Relaxed surfaces of Rb2GeBr4 (Pnma)

Miller indices refer to the conventional cell with roughly a = 9.5 Å, b = 7.3 Å, c = 14.9 Å. A slab's termination, or an adsorbate's site, needn't be the most stable one. Unless it was free, the lattice is the bulk crystal's, which may come from another functional.

A (001) slab (16 Br, 4 Ge and 8 Rb atoms), relaxed in r2SCAN:
28
Lattice="7.2809 0 0 0 9.4502 0 0 0 29.5664" pbc="T T F"
Rb 1.82 5.06 8.123
Br 5.461 5.438 8.411
Br 0.008 2.317 9.301
Br 3.632 2.317 9.301
Br 1.82 8.062 9.508
Rb 5.461 8.602 9.936
Ge 5.461 3.623 10.306
Ge 1.82 5.86 11.75
Rb 1.82 0.831 12.245
Br 5.461 1.358 12.578
Br 3.676 7.137 12.754
Br 7.246 7.137 12.754
Br 1.82 4.086 13.661
Rb 5.461 4.324 14.138
Rb 5.461 9.05 15.429
Br 1.82 8.811 15.906
Br 3.676 2.411 16.813
Br 7.246 2.411 16.813
Br 5.461 6.083 16.989
Rb 1.82 5.556 17.322
Ge 1.82 1.135 17.816
Ge 5.461 8.348 19.261
Rb 5.461 3.877 19.631
Br 1.82 3.337 20.058
Br 0.008 7.042 20.266
Br 3.632 7.042 20.266
Br 5.461 0.713 21.156
Rb 1.82 0.335 21.444

A (001) slab (16 Br, 4 Ge and 8 Rb atoms), relaxed in r2SCAN:
28
Lattice="7.2809 0 0 0 9.4502 0 0 0 29.3999" pbc="T T F"
Ge 5.461 8.29 7.991
Br 0.013 6.811 8.676
Br 3.628 6.811 8.676
Br 1.82 3.164 8.89
Rb 5.461 3.723 9.07
Rb 1.82 0.147 10.143
Br 5.461 0.307 10.058
Rb 1.82 5.124 11.546
Br 5.461 5.439 12.168
Br 0.019 2.348 12.993
Br 3.621 2.348 12.993
Br 1.82 8.11 13.143
Rb 5.461 8.629 13.558
Ge 5.461 3.613 14.04
Ge 1.82 5.837 15.36
Rb 1.82 0.822 15.842
Br 5.461 1.34 16.257
Br 3.66 7.102 16.407
Br 7.262 7.102 16.407
Br 1.82 4.011 17.232
Rb 5.461 4.326 17.854
Br 1.82 9.143 19.342
Rb 5.461 9.303 19.257
Rb 1.82 5.727 20.33
Br 5.461 6.287 20.51
Br 3.653 2.639 20.724
Br 7.268 2.639 20.724
Ge 1.82 1.16 21.409

A (013) slab (48 Br, 12 Ge and 24 Rb atoms), relaxed in r2SCAN:
84
Lattice="9.4502 0 0 0 26.4644 0 0 0 27.7365" pbc="T T F"
Br 3.328 0.668 8.245
Br 1.397 13.901 8.245
Br 2.212 8.199 8.327
Br 2.513 21.432 8.327
Br 5.371 6.105 8.665
Br 8.804 19.337 8.665
Br 6.937 12.998 8.86
Br 7.238 26.23 8.86
Ge 5.503 11.033 9.233
Ge 8.672 24.265 9.233
Rb 0.573 1.869 9.347
Rb 4.152 15.101 9.347
Rb 8.584 6.718 9.985
Rb 0.795 11.213 10.006
Rb 5.591 19.951 9.985
Rb 3.93 24.445 10.006
Rb 5.064 2.748 10.08
Ge 3.589 7.169 10.083
Rb 9.111 15.98 10.08
Ge 1.136 20.401 10.083
Br 2.247 5.058 10.316
Br 2.478 18.29 10.316
Br 7.067 9.817 10.761
Br 7.108 23.049 10.761
Br 4.126 11.995 11.114
Br 0.599 25.227 11.114
Br 8.072 3.582 11.485
Br 6.103 16.814 11.485
Br 1.171 8.38 12.187
Br 3.554 21.612 12.187
Br 2.424 2.157 12.531
Br 2.301 15.389 12.531
Br 5.447 0.046 12.724
Br 8.728 13.278 12.724
Br 7.034 6.978 13.19
Br 7.141 20.21 13.19
Rb 4.228 9.158 13.269
Rb 0.498 22.39 13.269
Ge 5.7 4.899 13.398
Ge 8.475 18.132 13.398
Rb 0.789 5.161 13.799
Rb 3.936 18.393 13.799
Rb 8.661 0.849 13.937
Rb 5.514 14.081 13.937
Ge 3.75 1.11 14.338
Ge 0.975 14.342 14.338
Rb 8.953 10.084 14.468
Br 2.309 12.264 14.547
Rb 5.223 23.316 14.468
Br 2.416 25.496 14.547
Br 4.003 5.964 15.012
Br 0.722 19.196 15.012
Br 7.026 3.853 15.206
Br 7.149 17.085 15.206
Br 5.896 10.862 15.549
Br 8.28 24.094 15.549
Br 1.378 2.428 16.251
Br 3.347 15.66 16.251
Br 8.851 7.247 16.622
Br 5.324 20.479 16.622
Br 2.342 9.424 16.975
Br 2.383 22.657 16.975
Br 7.203 0.951 17.42
Br 6.972 14.183 17.42
Rb 4.386 3.262 17.656
Rb 5.52 8.029 17.731
Ge 8.314 12.073 17.653
Rb 0.339 16.494 17.656
Rb 8.655 21.261 17.731
Ge 5.861 25.305 17.653
Rb 3.859 12.523 17.752
Rb 0.866 25.755 17.752
Rb 8.878 4.141 18.389
Rb 5.298 17.373 18.389
Ge 0.778 8.208 18.503
Ge 3.947 21.441 18.503
Br 2.212 6.243 18.877
Br 2.513 19.476 18.877
Br 0.646 13.137 19.071
Br 4.079 26.369 19.071
Br 6.937 11.042 19.409
Br 7.238 24.274 19.409
Br 6.122 5.341 19.492
Br 8.053 18.573 19.492

A (103) slab (48 Br, 12 Ge and 24 Rb atoms), relaxed in r2SCAN:
84
Lattice="7.2809 0 0 0 32.0472 0 0 0 28.8131" pbc="T T F"
Ge 5.461 2.143 7.987
Br 0.029 0.552 8.094
Br 3.611 0.552 8.094
Br 1.82 23.05 8.083
Rb 5.461 23.61 8.757
Ge 1.82 20.402 8.909
Br 5.461 9.253 9.272
Rb 5.461 12.585 9.44
Rb 1.82 29.727 9.474
Rb 1.82 8.888 9.644
Br 1.82 12.297 9.561
Br 0.016 26.602 9.627
Br 3.624 26.602 9.627
Br 1.82 17.748 9.927
Br 5.461 29.721 10.264
Rb 5.461 17.858 10.36
Br 5.461 2.72 10.469
Br 3.69 20.944 10.466
Br 7.232 20.944 10.466
Rb 1.82 2.37 10.571
Br 1.82 5.73 10.696
Rb 5.461 6.231 11.064
Ge 5.461 27.335 11.112
Rb 1.82 23.95 11.47
Br 3.693 14.614 11.759
Br 7.228 14.614 11.759
Ge 1.82 13.054 12.072
Br 5.461 24.178 12.087
Br 1.82 31.566 12.338
Ge 5.461 10.498 12.42
Br 0.033 8.907 12.732
Br 3.607 8.907 12.732
Rb 5.461 31.889 12.963
Ge 1.82 28.596 13.293
Rb 1.82 17.29 13.498
Rb 5.461 21.248 13.596
Br 5.461 17.868 13.695
Br 0.028 2.781 14.018
Br 3.612 2.781 14.018
Br 1.82 20.796 13.978
Rb 1.82 5.872 14.076
Br 1.82 26.136 14.2
Br 5.461 5.911 14.613
Rb 5.461 26.175 14.737
Br 5.461 11.251 14.835
Br 3.669 29.267 14.795
Br 7.253 29.267 14.795
Br 1.82 14.179 15.118
Rb 1.82 10.8 15.217
Rb 5.461 14.757 15.315
Ge 5.461 3.451 15.52
Rb 1.82 0.159 15.85
Br 3.674 23.141 16.081
Br 7.248 23.141 16.081
Ge 1.82 21.549 16.393
Br 5.461 0.482 16.475
Br 1.82 7.87 16.726
Ge 5.461 18.993 16.741
Br 0.052 17.433 17.054
Br 3.588 17.433 17.054
Rb 5.461 8.097 17.343
Ge 1.82 4.712 17.701
Rb 1.82 25.816 17.749
Br 5.461 26.317 18.117
Rb 5.461 29.677 18.242
Br 0.049 11.103 18.347
Br 3.591 11.103 18.347
Br 1.82 29.327 18.344
Br 1.82 2.326 18.549
Rb 1.82 14.189 18.453
Br 5.461 14.3 18.886
Br 3.657 5.445 19.186
Br 7.264 5.445 19.186
Rb 5.461 23.159 19.169
Rb 5.461 2.32 19.34
Br 5.461 19.75 19.252
Rb 1.82 19.462 19.373
Br 1.82 22.794 19.542
Ge 5.461 11.645 19.904
Rb 1.82 8.437 20.057
Br 5.461 8.997 20.73
Br 3.67 31.495 20.719
Br 7.252 31.495 20.719
Ge 1.82 29.904 20.826

A (010) slab (32 Br, 8 Ge and 16 Rb atoms), relaxed in r2SCAN with the first 24 atoms held:
56
Lattice="9.4502 0 0 0 14.9418 0 0 0 30.5357" pbc="T T F"
Br 1.298 1.546 13.448
Rb 4.267 3.098 13.448
Rb 8.992 4.373 13.448
Br 6.023 5.925 13.448
Ge 8.41 8.192 13.448
Rb 3.927 8.705 13.448
Br 0.668 10.107 13.448
Br 5.393 12.305 13.448
Rb 8.652 13.708 13.448
Ge 3.685 14.221 13.448
Br 7.081 1.672 15.231
Br 2.356 5.799 15.231
Br 7.094 9.143 15.305
Br 2.369 13.269 15.305
Ge 5.766 0.721 17.088
Rb 0.798 1.234 17.088
Br 4.057 2.637 17.088
Br 8.782 4.834 17.088
Rb 5.524 6.237 17.088
Ge 1.041 6.75 17.088
Br 3.427 9.017 17.088
Rb 0.459 10.569 17.088
Rb 5.184 11.844 17.088
Br 8.152 13.396 17.088
Br 7.029 1.864 7.98
Br 2.304 5.607 7.98
Ge 5.73 0.776 9.705
Ge 1.004 6.695 9.705
Rb 0.559 1.456 9.949
Br 3.94 2.554 9.929
Br 8.665 4.917 9.929
Rb 5.284 6.015 9.949
Br 3.597 9.087 9.944
Br 8.322 13.326 9.944
Rb 0.632 10.532 10.055
Rb 5.357 11.881 10.055
Br 7.169 9.074 11.471
Br 2.444 13.339 11.471
Br 6.99 1.62 11.7
Br 2.265 5.851 11.7
Br 7.186 9.091 18.835
Br 2.461 13.322 18.835
Br 7.006 1.603 19.065
Br 2.281 5.868 19.065
Rb 4.093 3.061 20.481
Rb 8.818 4.41 20.481
Br 1.128 1.616 20.592
Br 5.853 5.855 20.592
Rb 4.166 8.927 20.587
Br 0.785 10.025 20.607
Br 5.51 12.388 20.607
Rb 8.892 13.486 20.587
Ge 8.446 8.247 20.831
Ge 3.721 14.166 20.831
Br 7.146 9.335 22.556
Br 2.421 13.078 22.556
